Relaxed structures from a DFT study of the aqueous cleavage of the Si-N bond of Si(NHSiH3)F2-NHSiH3 (a cluster model of silicon nitride) by HF2⁻; 3 further explicit waters

They can include metastable forms and fragments. Learned potentials proposed many of the starting structures.

The reactants' complex (4 F, 15 H, 2 N, 3 O and 3 Si atoms, charge -1, singlet), relaxed in B3LYP-D4 in a continuum of water:
27
pbc="F F F"
F 1.477 1.832 -0.542
Si 1.68 0.26 -0.214
F 3.288 0.102 -0.253
N 1.105 -0.749 -1.431
Si 1.938 -1.669 -2.648
N 1.023 0.016 1.317
Si 0.752 -1.475 2.167
F -2.112 2.196 1.3
F -0.197 2.329 2.588
O -2.954 -0.319 0.998
O -1.378 2.389 -1.265
O -1.817 -0.378 -1.563
H 0.073 -0.776 -1.494
H 0.909 -2.384 -3.439
H 2.866 -2.653 -2.036
H 2.738 -0.803 -3.554
H 0.737 0.869 1.821
H 1.347 -2.569 1.364
H 1.384 -1.433 3.509
H -0.696 -1.746 2.36
H -1.075 2.278 2.01
H -2.647 0.604 1.177
H -2.486 -0.868 1.646
H -0.413 2.485 -1.231
H -1.654 2.371 -0.316
H -2.221 -0.505 -0.675
H -1.668 0.594 -1.594

The products' complex (4 F, 15 H, 2 N, 3 O and 3 Si atoms, charge -1, singlet), relaxed in B3LYP-D4 in a continuum of water:
27
pbc="F F F"
F -0.23 1.689 -3.054
Si -0.341 0.797 -1.601
F -1.952 1.317 -1.428
N 0.208 2.466 -0.678
Si 0.227 2.374 1.119
N 1.351 -2.112 0.538
Si 2.653 -1.569 1.555
F -0.807 -0.596 -2.482
F 1.313 0.401 -1.745
O -2.659 -0.931 1.008
O -2.575 -2.428 -1.389
O -0.442 0.016 -0.059
H -0.412 3.223 -0.989
H -1.124 2.082 1.628
H 1.271 1.438 1.567
H 0.607 3.737 1.578
H 1.61 -2.436 -0.396
H 2.059 -1.051 2.811
H 3.646 -2.62 1.913
H 3.369 -0.486 0.84
H -2.727 -1.996 -0.52
H -3.345 -0.249 0.967
H 1.136 2.731 -1.027
H -1.943 -1.821 -1.825
H 0.711 -2.795 0.947
H 0.237 -0.68 0.109
H -1.84 -0.503 0.616

An intermediate (4 F, 15 H, 2 N, 3 O and 3 Si atoms, charge -1, singlet), relaxed in B3LYP-D4 in a continuum of water:
27
pbc="F F F"
F -1.873 -1.233 -0.742
Si -0.908 0.136 -0.318
F 0.083 1.5 0.189
N -1.971 1.228 -1.12
Si -1.868 2.95 -1.2
N 0.522 -0.596 -1.013
Si 1.835 0.311 -1.714
F -1.18 -0.192 1.274
F 0.453 -3.13 2.496
O 1.836 -1.551 1.347
O 1.784 1.002 2.295
O -1.585 -3.635 0.64
H -2.766 0.808 -1.598
H -0.636 3.443 -1.868
H -3.033 3.415 -2
H -1.944 3.609 0.131
H 0.328 -1.466 -1.511
H 1.379 1.466 -2.528
H 2.577 -0.62 -2.602
H 2.772 0.815 -0.682
H 1.055 -2.431 2.015
H 1.378 -1.323 0.495
H 1.876 -0.68 1.823
H 1.309 1.131 3.129
H 1.156 1.291 1.598
H -1.692 -2.789 0.163
H -0.887 -3.459 1.3

An intermediate (4 F, 15 H, 2 N, 3 O and 3 Si atoms, charge -1, singlet), relaxed in B3LYP-D4 in a continuum of water:
27
pbc="F F F"
F 0.096 0.821 2.034
Si -0.659 0.549 0.528
F 0.025 1.909 -0.065
N -2.217 0.477 1.222
Si -3.743 0.273 0.421
N 0.408 -0.937 0.298
Si -0.342 -2.448 -0.375
F 2.27 -0.386 -1.396
F -1.313 0.215 -1.03
O 0.552 0.456 -3.225
O 2.896 0.991 2.412
O 3.7 1.411 -0.212
H -2.263 0.613 2.231
H -4.016 1.343 -0.572
H -4.787 0.338 1.475
H -3.86 -1.032 -0.274
H 1.212 -0.676 -0.391
H -1.692 -2.591 0.199
H -0.365 -2.332 -1.842
H 0.539 -3.552 0.059
H 0.891 -1.151 1.179
H -0.247 0.444 -2.672
H 1.255 0.149 -2.598
H 1.925 0.945 2.344
H 3.192 1.16 1.486
H 3.152 0.74 -0.71
H 3.39 2.274 -0.525

An intermediate (4 F, 15 H, 2 N, 3 O and 3 Si atoms, charge -1, singlet), relaxed in B3LYP-D4 in a continuum of water:
27
pbc="F F F"
F 0.36 1.326 2.312
Si 0.056 1.03 0.675
F 0.233 2.674 0.299
N -1.711 0.993 0.884
Si -2.887 1.07 -0.364
N 0.273 -0.877 1.062
Si -1.188 -1.722 1.684
F 3.041 -0.294 -1.35
F -0.092 0.621 -0.976
O 1.626 1.088 -3.143
O 1.37 -2.304 -1.265
O 1.971 0.944 0.455
H -2.038 1.325 1.789
H -4.229 1.193 0.27
H -2.902 -0.149 -1.214
H -2.735 2.227 -1.294
H 0.612 -1.384 0.219
H -2.183 -1.872 0.609
H -0.706 -3.077 2.063
H -1.697 -1.058 2.896
H 1.035 -0.978 1.743
H 0.842 1.109 -2.565
H 2.26 0.574 -2.588
H 2.069 -1.602 -1.346
H 1.839 -3.098 -0.968
H 2.417 0.409 -0.333
H 2.363 1.831 0.447

An intermediate (4 F, 15 H, 2 N, 3 O and 3 Si atoms, charge -1, singlet), relaxed in B3LYP-D4 in a continuum of water:
27
pbc="F F F"
F -0.167 -1.913 -0.031
Si -0.703 -0.541 0.831
F -1.134 0.876 1.653
N -0.1 0.498 -0.566
Si -1.279 0.784 -1.91
N -2.305 -1.142 0.843
Si -2.879 -2.662 0.235
F 0.445 -0.842 1.972
F 3.351 1.673 -0.068
O 2.445 -0.245 -1.528
O 1.122 2.943 0.164
O 3.068 0.415 2.221
H 0.775 0.076 -0.971
H -0.579 1.615 -2.91
H -1.651 -0.532 -2.462
H -2.436 1.491 -1.331
H -2.999 -0.556 1.304
H -4.335 -2.713 0.528
H -2.694 -2.802 -1.23
H -2.233 -3.827 0.89
H 0.221 1.434 -0.211
H 2.775 -1.076 -1.155
H 2.862 0.478 -0.971
H 2.024 2.508 0.099
H 1.021 3.179 1.098
H 3.185 0.891 1.356
H 2.198 -0.011 2.15

An intermediate (4 F, 15 H, 2 N, 3 O and 3 Si atoms, charge -1, singlet), relaxed in B3LYP-D4 in a continuum of water:
27
pbc="F F F"
F 0.399 -1.449 -0.515
Si -0.145 -0.061 -1.375
F -0.762 1.354 -2.109
N -0.402 0.828 0.391
Si 1.091 1.434 1.186
N 1.527 0.591 -1.483
Si 2.034 1.884 -2.487
F -1.781 -0.607 -1.153
F -0.113 -0.906 -2.849
O -2.916 -2.352 0.531
O 0.625 -2.248 2.126
O -1.782 -0.886 2.537
H -1.041 1.614 0.229
H 0.671 1.772 2.575
H 2.12 0.386 1.275
H 1.549 2.679 0.546
H -0.188 -1.798 2.442
H 3.52 1.978 -2.415
H 1.487 3.198 -2.055
H 1.685 1.744 -3.932
H -2.306 -1.455 1.921
H -2.474 -3.214 0.478
H 2.258 -0.089 -1.281
H 0.639 -2.02 1.176
H -2.316 -0.796 3.34
H -2.469 -1.795 -0.146
H -0.913 0.215 1.045

An intermediate (4 F, 15 H, 2 N, 3 O and 3 Si atoms, charge -1, singlet), relaxed in B3LYP-D4 in a continuum of water:
27
pbc="F F F"
F -0.918 -1.731 -1.055
Si -0.633 -0.144 -1.614
F -0.256 1.457 -2.057
N -0.924 0.479 0.2
Si -1.148 2.235 0.486
N 1.243 -0.428 -1.212
Si 2.445 0.761 -1.809
F -2.27 0.098 -1.921
F -0.35 -0.697 -3.178
O 1.258 -0.486 1.496
O -2.081 -2.695 1.308
O -0.312 -1.661 3.169
H -1.739 -0.03 0.56
H -1.603 2.378 1.89
H 0.155 2.904 0.32
H -2.178 2.776 -0.42
H -1.702 -2.397 0.461
H 3.783 0.172 -1.561
H 2.3 2.001 -1.024
H 2.27 0.985 -3.256
H 1.363 -0.508 -0.15
H 1.805 0.209 1.892
H 1.477 -1.361 -1.57
H -1.468 -2.328 1.99
H -0.745 -0.968 3.689
H 0.339 -1.166 2.549
H -0.111 0.146 0.813

An intermediate (4 F, 15 H, 2 N, 3 O and 3 Si atoms, charge -1, singlet), relaxed in B3LYP-D4 in a continuum of water:
27
pbc="F F F"
F -1.847 -0.03 -1.677
Si -1.022 1.074 -0.614
F -2.526 1.775 -0.253
N -0.047 2.108 0.488
Si -0.085 2.101 2.202
N 0.607 0.095 -1.203
Si 2.17 0.685 -0.548
F -0.766 2.121 -1.932
F -1.209 -0.091 0.653
O 0.629 -2.96 -0.711
O 0.336 -1.955 1.89
O -2.067 -2.699 -1.4
H 0.624 0.149 -2.228
H 0.568 0.902 2.791
H 0.659 3.296 2.692
H -1.449 2.163 2.804
H -0.212 -1.232 1.517
H 2.409 2.085 -0.942
H 3.203 -0.152 -1.22
H 2.264 0.428 0.898
H 0.522 -0.917 -1.009
H 0.607 -2.718 0.241
H 1.126 -1.507 2.231
H -0.317 -2.968 -0.978
H -2.039 -1.722 -1.515
H -2.323 -3.047 -2.267
H 0.184 3.017 0.091
